Relaxed structures: amorphous Hf81Al8Te11 oxide

A learned potential made each cell by melting and quenching, and DFT then relaxed it at 0 K.

A cell of the glass, with its volume free (Al2Hf27O65Te4), relaxed in r2SCAN+rVV10:
98
Lattice="10.8943 0 0 0 10.8943 0 0 0 10.8943" pbc="T T T"
O 2.223 8.11 0.046
Te 8.532 8.882 0.14
O 0.346 3.499 0.201
Hf 4.865 3.485 0.155
O 2.757 10.637 0.178
Hf 0.968 9.667 0.512
O 6.292 2.017 0.559
O 9.132 2.039 0.606
Hf 10.535 5.41 0.941
O 6.362 4.589 1.036
O 4.557 8.094 1.072
O 0.751 0.699 1.27
Hf 5.86 6.558 1.255
O 9.986 9.091 1.33
Hf 6.472 0.104 1.536
Hf 2.808 1.269 1.637
Hf 7.672 3.185 1.599
O 1.599 5.676 1.581
O 7.284 8.939 1.649
Hf 10.663 2.271 1.879
O 4.549 0.286 1.985
O 4.039 3.043 2.041
Hf 2.779 7.405 1.952
O 4.21 5.841 2.29
O 9.485 4.105 2.388
O 1.273 8.668 2.355
O 9.936 6.567 2.575
O 1.515 2.874 2.715
O 7.571 1.446 2.779
Hf 2.777 4.421 2.872
O 6.92 6.743 3.038
O 2.443 0.333 3.378
Hf 10.371 8.423 3.358
O 7.045 4.018 3.471
O 9.019 9.886 3.551
O 6.26 10.311 3.584
Hf 8.496 5.527 3.744
O 4.003 8.313 3.717
O 10.114 1.688 3.833
O 2.46 6.285 3.993
Hf 7.247 8.617 3.976
Hf 4.153 10.487 3.975
O 3.934 4.269 4.529
Hf 8.319 0.673 4.577
O 4.724 1.398 4.645
Hf 5.607 3.068 4.641
Te 4.275 6.469 4.614
O 8.863 7.532 4.706
O 0.821 8.75 4.823
Te 0.488 1.705 5.312
O 8.831 4.83 5.502
O 7.352 2.179 5.656
O 6.269 8.024 5.739
O 7.818 9.99 5.688
O 0.251 3.397 6.015
O 3.818 10.05 5.989
O 9.874 0.901 6.181
O 0.485 6.43 6.3
O 3.848 6.803 6.507
O 5.35 3.576 6.59
Te 1.023 8.22 6.573
Hf 10.149 5.047 6.963
Hf 8.113 8.482 6.972
O 10.216 8.909 7.007
Hf 4.755 8.588 7.147
O 1.255 10.585 7.062
Al 2.939 0.054 7.287
Hf 7.092 2.895 7.526
O 2.905 1.738 7.769
O 8.988 6.707 7.76
O 5.716 1.302 7.921
Al 4.386 2.706 7.857
O 6.42 9.095 8.113
Hf 10.403 10.779 8.115
O 8.615 4.093 8.205
O 6.489 5.799 8.239
O 3.183 4.143 8.265
O 8.541 10.018 8.303
O 3.728 9.942 8.441
Hf 4.593 5.629 8.602
O 0.186 4.265 8.677
O 8.202 1.662 8.774
O 4.285 7.589 8.911
O 0.204 1.641 8.956
Hf 6.842 0.028 9.051
O 5.519 3.471 9.091
Hf 1.745 3.017 9.157
Hf 8.162 5.885 9.417
Hf 9.61 2.924 9.693
O 10.873 9.758 9.721
Hf 3.936 9.146 10.301
O 9.882 6.639 10.493
O 5.598 10.314 10.544
O 3.018 2.552 10.648
O 4.46 5.458 10.578
O 7.079 7.031 10.645
O 8.675 4.416 10.801
O 8.02 10.736 10.882

A cell of the glass, with its volume free (Al4Hf27O66Te3), relaxed in r2SCAN+rVV10:
100
Lattice="10.6977 0 0 0 10.6977 0 0 0 10.6977" pbc="T T T"
O 0.608 6.713 0.086
Hf 4.197 4.811 0.265
O 6.022 8.828 0.448
O 2.535 0.22 0.603
O 3.454 2.782 0.741
O 0.354 3.387 0.678
O 7.64 6.895 0.942
O 8.655 9.59 0.963
Hf 9.629 7.428 1.118
Te 7.025 2.853 1.243
Hf 4.474 10.293 1.196
O 9.817 5.474 1.521
O 6.442 0.995 1.591
O 4.808 6.506 1.749
O 0.26 0.529 1.758
O 2.782 4.886 1.873
O 3.184 8.917 1.935
Al 1.647 9.943 1.93
O 0.334 8.694 1.954
O 5.458 3.893 2.114
Hf 6.397 7.541 2.402
O 4.129 0.979 2.664
Hf 0.359 4.22 2.659
Hf 9.556 10.053 2.677
Hf 3.672 2.965 2.81
Al 3.586 6.041 2.933
O 5.569 9.544 2.901
O 7.26 5.826 3.112
O 8.767 8.067 3.125
O 7.213 2.549 3.424
O 9.792 3.038 3.43
O 1.796 2.961 3.463
O 2.538 7.141 3.749
O 1.923 10.15 3.739
O 8.109 0.222 3.751
Hf 5.983 0.724 3.774
Hf 3.668 8.972 3.989
O 0.106 5.772 4.124
Hf 6.436 4.371 4.164
O 4.199 4.926 4.175
O 5.285 7.562 4.305
O 4.996 2.476 4.442
O 10.529 0.671 4.655
Hf 9.082 6.745 4.715
Hf 8.809 1.967 4.769
Te 1.658 1.116 4.969
O 4.386 10.517 5.149
O 7.248 6.019 5.417
O 8.077 3.707 5.476
Hf 1.497 6.951 5.461
O 10.481 7.907 5.648
O 6.764 0.962 5.724
O 2.952 8.403 5.864
Al 3.943 4.926 5.997
O 7.983 8.36 6.047
O 5.688 4.375 6.13
Hf 6.077 7.487 6.164
O 2.195 5.337 6.371
O 0.84 2.33 6.516
Hf 5.351 2.325 6.499
O 3.509 3.25 6.494
O 9.38 5.936 6.746
O 1.83 10.657 6.674
O 9.002 1.388 6.913
O 4.504 6.391 6.981
O 5.756 9.278 7.039
Hf 7.688 10.236 7.013
Hf 7.624 4.84 7.143
Hf 3.778 9.898 7.073
O 9.654 9.743 7.395
Hf 0.179 0.604 7.744
Hf 9.473 7.717 7.712
O 4.389 1.071 7.759
O 6.743 3.053 7.796
Hf 1.93 3.569 7.752
O 7.082 6.669 7.894
O 0.826 7.679 8.159
O 7.177 0.634 8.598
Al 4.14 6.772 8.639
O 3.6 8.491 8.595
O 0.804 4.816 8.729
Hf 8.364 2.283 8.752
O 7.74 9.005 8.946
O 8.601 4.318 9.035
O 2.162 1.919 9.052
O 10.359 2.168 9.058
O 3.713 4.012 9.078
O 0.429 10.508 9.557
Hf 4.117 2.035 9.654
O 9.149 6.936 9.68
O 5.363 6.173 9.782
O 2.876 6.354 9.801
Hf 7.012 7.347 9.842
Te 1.743 7.92 9.805
O 5.155 0.374 10.182
Hf 10.249 4.881 10.156
O 5.801 3.203 10.429
Hf 7.211 10.466 10.428
Hf 0.886 1.421 10.683
O 8.21 1.615 10.666

A cell of the glass, with its volume free (Al2Hf28O67Te4), relaxed in r2SCAN+rVV10:
101
Lattice="10.7609 0 0 0 10.7609 0 0 0 10.7609" pbc="T T T"
O 5.506 0.551 0.133
Hf 4.721 3.052 0.107
O 6.76 3.221 0.134
O 9.829 4.16 0.1
O 8.227 6.26 0.263
O 3.451 6.756 0.265
Hf 1.674 0.899 0.941
O 3.045 2.3 0.903
O 0.721 6.424 0.88
O 3.055 10.208 0.91
O 10.532 1.73 1.146
Hf 8.123 4.463 1.109
O 9.477 8.307 1.109
O 4.014 4.653 1.302
Te 1.866 8.513 1.429
Hf 4.967 9.589 1.405
O 7.863 1.058 1.57
O 6.002 7.875 1.645
O 1.325 4.111 1.723
Hf 9.33 10.297 1.658
O 0.671 10.095 1.843
Hf 7.947 7.338 2.07
O 6.666 5.508 2.238
O 5.083 2.7 2.291
Hf 4.734 6.324 2.264
O 3.619 8.236 2.384
O 9.354 5.757 2.482
Hf 3.078 3.443 2.706
Hf 0.641 5.829 2.852
O 8.018 9.289 2.861
O 5.466 10.698 2.904
Hf 6.502 1.56 2.973
O 8.483 3.361 2.993
O 1.789 1.745 3.12
Hf 10.473 2.472 3.086
O 1.067 7.895 3.094
O 2.649 5.558 3.261
O 9.663 0.717 3.527
O 10.749 4.287 3.998
O 8.169 6.945 4.244
O 4.823 5.704 4.25
Hf 8.749 4.991 4.381
O 2.607 9.902 4.512
O 3.394 3.317 4.693
O 5.79 8.611 4.716
O 6.282 2.359 4.752
Hf 7.769 8.827 4.9
O 9.861 9.276 5.016
Hf 2.404 1.142 5.109
O 0.786 6.528 5.112
Hf 1.056 8.674 5.121
O 0.142 2.141 5.206
O 7.629 0.088 5.308
Hf 2.899 5.803 5.303
O 4.327 0.715 5.39
Hf 5.412 4.084 5.388
Hf 9.703 0.481 5.689
O 7.27 4.684 5.681
Hf 4.299 9.297 5.672
O 3.021 7.704 5.767
O 9.793 4.682 6.229
O 0.967 10.661 6.169
Hf 6.241 1.129 6.428
Al 0.674 3.34 6.411
O 8.298 2.124 6.522
O 4.182 5.033 6.739
O 1.707 4.76 6.764
O 2.126 2.255 6.851
O 7.832 8.697 6.976
O 5.324 2.843 7.098
O 0.713 8.217 7.114
O 5.18 10.314 7.194
Hf 0.306 6.274 7.309
O 5.317 7.86 7.546
Te 8.572 3.657 7.574
O 9.641 10.593 7.693
O 10.431 3.102 7.863
Hf 3.419 3.452 7.911
Te 7.083 7.142 8.031
Hf 0.815 9.983 8.309
O 9.416 6.357 8.374
O 2.827 9.971 8.393
O 6.919 0.375 8.528
Al 8.279 9.846 8.575
Hf 4.552 10.69 9.021
O 4.151 1.935 9.173
O 8.658 2.365 9.248
O 1.1 6.129 9.171
Te 4.191 7.261 9.22
O 7.82 8.296 9.374
O 1.606 3.494 9.512
O 3.885 4.48 9.594
O 5.832 6.426 9.581
O 0.128 8.74 9.652
O 0.948 0.788 9.806
Hf 10.611 2.603 9.891
O 4.815 8.919 10.057
Hf 10.021 7.048 10.239
Hf 7.405 1.232 10.347
O 8.745 10.507 10.366
Hf 2.068 5.091 10.679

A cell of the glass, with its volume free (Al2Hf27O65Te4), relaxed in r2SCAN+rVV10:
98
Lattice="10.5826 0 0 0 10.5826 0 0 0 10.5826" pbc="T T T"
Hf 5.243 2.996 0.038
O 3.24 3.673 0.112
O 10.336 1.672 0.528
O 7.427 2.769 0.679
O 0.714 9.076 0.749
O 4.974 1.293 0.845
Hf 7.568 7.23 0.821
O 2.104 1.146 0.995
O 9.792 7.05 0.981
O 1.595 5.86 1.06
O 8.218 5.129 1.243
O 8.169 9.155 1.175
Hf 4.412 8.022 1.419
Hf 10.315 5.062 1.631
O 3.359 9.7 1.594
O 1.15 3.46 1.734
O 5.256 4.258 1.835
O 6.02 6.85 1.947
Hf 3.006 4.489 2.009
Hf 0.63 1.43 2.434
Hf 10.149 8.606 2.378
Hf 4.201 0.69 2.531
Hf 7.441 3.491 2.647
O 5.556 9.515 2.715
O 9.743 0.004 2.794
O 3.425 2.62 2.781
O 9.477 3.549 2.84
O 3.672 6.36 2.755
Hf 7.479 10.044 2.882
O 6.675 1.358 3.02
Al 5.37 5.742 3.278
O 0.198 5.955 3.422
O 8.386 8.054 3.365
O 2.181 0.434 3.633
O 7.068 5.251 3.566
O 0.873 8.435 3.876
O 2.157 4.501 4.058
O 0.766 2.338 4.234
O 3.279 8.384 4.496
O 4.476 1.22 4.638
O 7.688 2.907 4.626
Hf 0.038 4.18 4.591
O 4.823 4.527 4.617
Hf 1.939 6.647 4.592
O 5.755 7.203 4.626
Hf 2.784 2.494 4.675
Hf 7.79 6.698 4.792
O 7.493 10.219 4.976
Hf 6.432 1.42 5.192
O 8.97 5.14 5.232
Hf 1.642 9.838 5.244
Te 4.94 8.832 5.379
O 0.855 5.454 6.023
O 3.358 6.224 6.069
O 10.411 10.473 6.108
O 8.671 7.971 6.185
O 1.909 1.257 6.301
O 1.43 7.931 6.308
O 10.046 3.145 6.406
Hf 8.002 3.808 6.445
O 6.029 3.049 6.539
O 3.373 3.262 6.481
Te 4.607 4.741 6.484
O 7.058 5.762 6.609
O 3.237 9.765 6.56
Hf 8.598 9.967 6.755
O 7.848 1.445 6.872
O 5.47 0.522 7.11
O 5.437 8.262 7.17
Hf 0.207 1.581 7.486
Hf 3.478 0.996 7.675
Te 2.691 7.751 7.753
Hf 0.373 5.035 7.89
Hf 8.236 6.901 7.929
Al 6.257 1.95 8.05
O 8.915 4.832 8.013
O 1.186 3.262 8.341
O 7.758 8.876 8.372
O 9.663 0.115 8.521
O 1.934 6.145 8.646
O 10.103 6.866 8.724
O 4.558 2.233 8.816
O 1.46 8.798 8.837
Hf 5.846 9.509 8.825
O 1.75 1.009 9
O 9.093 2.44 9.042
O 6.622 3.521 8.995
O 3.93 10.129 9.128
O 6.822 0.7 9.271
O 7.421 6.232 9.665
Hf 8.264 4.224 9.935
Te 8.738 0.896 10.111
O 10.401 4.438 10.209
Hf 1.418 2.766 10.322
Hf 0.948 7.245 10.281
Hf 2.33 10.007 10.423
O 5.824 8.381 10.501
O 3.003 7.84 10.58

A cell of the glass, with its volume free (Al4Hf27O66Te3), relaxed in r2SCAN+rVV10:
100
Lattice="10.8614 0 0 0 10.8614 0 0 0 10.8614" pbc="T T T"
O 9.975 9.861 0.079
O 3.16 1.266 0.238
Hf 5.741 6.35 0.277
O 3.078 9.223 0.427
O 5.848 10.441 0.408
O 5.141 4.143 0.595
O 0.221 1.312 0.779
O 2.009 3.829 1
O 8.36 3.303 1.096
O 3.93 6.533 1.135
O 7.296 5.562 1.315
O 6.351 7.819 1.668
Hf 10.328 3.129 1.789
Hf 3.536 4.702 1.945
Hf 2.324 1.473 1.966
O 10.447 8.335 2.008
Hf 6.649 3.581 2.126
Te 6.083 9.688 2.09
Hf 9.795 10.461 2.103
O 7.898 9.926 2.168
O 6.368 1.658 2.614
O 3.815 2.731 2.706
O 9.601 1.484 2.917
O 0.967 10.841 2.939
O 1.035 2.619 3.107
O 5.301 5.105 3.12
O 10.422 4.561 3.174
O 3.376 0.261 3.324
Hf 6.921 6.488 3.354
O 7.683 4.343 3.592
O 2.816 5.114 3.782
Hf 4.95 1.461 3.899
O 8.848 6.708 3.888
Hf 10.542 7.832 3.988
O 1.739 8.232 3.983
O 9.694 9.778 4.138
Al 2.125 10.032 4.144
O 6.375 8.132 4.326
Hf 0.079 1.193 4.541
Hf 1.275 4.107 4.625
Hf 9.132 4.83 4.835
O 5.358 3.082 4.981
Hf 4.454 4.876 5.216
O 0.281 5.94 5.164
O 1.732 2.135 5.325
O 6.447 5.805 5.434
Al 2.774 7.846 5.404
O 3.357 9.527 5.411
O 10.316 3.257 5.475
O 0.977 10.469 5.531
O 5.765 0.586 5.601
O 4.176 6.861 5.642
O 9.29 0.966 5.709
Al 5.874 7.541 5.928
O 10.031 8.315 6.025
Te 8.904 9.937 6.136
O 7.788 3.536 6.239
O 2.724 4.231 6.182
O 9.06 5.778 6.687
O 1.622 7.739 6.683
Hf 6.157 2.304 6.833
Hf 4.313 10.601 6.844
O 5.412 8.94 6.944
O 4.204 1.853 7.054
Hf 10.843 6.628 7.203
Hf 2.249 2.41 7.268
Hf 9.327 2.496 7.263
O 5.369 4.291 7.36
Hf 7.271 5.236 7.504
O 6.818 7.16 7.534
Hf 1.087 9.579 7.556
O 10.028 10.368 7.622
O 2.465 0.305 7.664
O 7.734 1.292 7.773
O 0.337 2.302 7.891
O 0.684 5.162 8.274
Al 6.175 8.53 8.494
O 8.636 3.959 8.641
O 10.857 8.053 8.71
O 2.804 8.804 8.671
O 4.911 10.626 8.818
O 7.444 9.605 8.938
O 5.877 2.294 9.104
O 2.793 3.244 9.086
Hf 4.724 3.886 9.335
Hf 6.827 0.459 9.643
O 6.582 5.222 9.557
O 1.073 10.503 9.557
O 3.516 5.565 9.664
O 5.24 7.765 9.805
Hf 3.132 10.605 9.872
Te 10.268 0.656 9.964
Hf 1.528 4.676 9.977
Hf 3.118 7.573 10.205
O 9.075 6.651 10.422
Hf 8.56 4.746 10.503
O 8.434 0.948 10.723
O 1.307 6.676 10.718
Hf 10.517 7.874 10.724
O 10.502 4.167 10.828

A cell of the glass, with its volume free (Al2Hf27O65Te4), relaxed in r2SCAN+rVV10:
98
Lattice="10.6033 0 0 0 10.6033 0 0 0 10.6033" pbc="T T T"
Hf 9.646 2.414 0.12
O 3.608 3.602 0.233
O 3.656 10.357 0.2
Te 8.183 9.007 0.29
O 6.237 0.152 0.812
O 8.825 4.284 0.827
O 5.445 5.684 0.851
O 9.103 0.796 1.32
O 0.867 1.783 1.32
Hf 1.897 3.675 1.42
Al 4.841 4.141 1.373
O 3.306 8.055 1.419
O 9.964 6.3 1.506
O 1.427 9.857 1.495
Hf 1.051 7.583 1.554
O 1.978 5.726 1.873
Hf 5.435 7.576 1.91
Hf 7.196 1.337 2.089
O 5.783 2.881 2.062
O 9.951 8.75 2.261
Hf 3.347 10.115 2.35
O 3.493 1.443 2.367
O 7.291 7.678 2.55
Hf 10.562 0.18 2.657
O 3.606 4.095 2.768
Hf 9.258 4.752 2.836
O 8.407 2.911 2.947
O 0.551 3.883 2.965
O 5.061 9.363 3.006
O 7.698 10.216 3.19
O 4.914 6.329 3.409
O 2.004 7.67 3.541
Hf 2.993 5.889 3.669
Hf 4.53 2.481 3.821
O 7.564 5.289 3.763
Hf 8.643 8.386 3.87
O 6.425 1.568 4.06
O 2.02 10.38 4.084
O 10.475 1.526 4.208
O 10.218 9.689 4.45
O 10.222 7.054 4.745
Hf 6.151 10.101 4.709
O 2.659 2.382 4.875
Hf 0.786 3.236 4.938
Hf 7.557 3.263 4.872
O 5.562 3.935 4.922
O 9.586 4.255 4.932
O 4.439 0.649 4.953
Hf 6.191 6.047 5.115
O 1.981 5.001 5.15
O 5.733 8.113 5.159
Hf 1.147 8.486 5.158
O 8.059 9.712 5.487
O 7.922 7.214 5.57
Te 2.735 0.47 5.818
O 3.134 9.09 5.835
O 4.048 6.317 5.928
Hf 9.7 0.533 5.973
O 8.257 1.901 6.113
Hf 9.363 5.87 6.278
O 7.557 4.833 6.389
O 0.834 9.995 6.584
O 0.455 2.104 6.65
Hf 4.605 8.201 6.921
O 5.974 9.859 6.865
O 1.309 7.453 6.988
Hf 2.433 5.717 7.078
O 0.434 4.868 7.24
Hf 7.692 8.706 7.226
O 6.293 7.212 7.726
O 9.261 9.976 7.664
O 9.293 7.315 7.788
O 2.768 4.035 8.056
Hf 0.172 8.76 8.252
Hf 0.835 3.107 8.375
O 4.176 9.377 8.509
O 3.778 6.77 8.554
Te 7.223 3.229 8.663
O 5.173 1.768 8.913
O 9.354 3.398 8.851
O 5.374 4.273 8.94
O 2.505 1.937 9.136
Al 3.942 3.093 9.124
O 7.262 9.498 9.24
O 1.735 9.591 9.185
O 7.591 5.072 9.295
O 0.066 1.308 9.41
Hf 5.841 6.239 9.463
Hf 5.43 10.56 9.605
Hf 3.211 8.265 9.953
O 9.87 8.869 10.122
Te 9.324 5.718 10.238
O 1.406 7.319 10.213
Hf 1.747 0.583 10.339
O 7.564 2.279 10.312
O 0.704 3.873 10.406
O 7.834 7.07 10.44
O 5.334 8.027 10.47
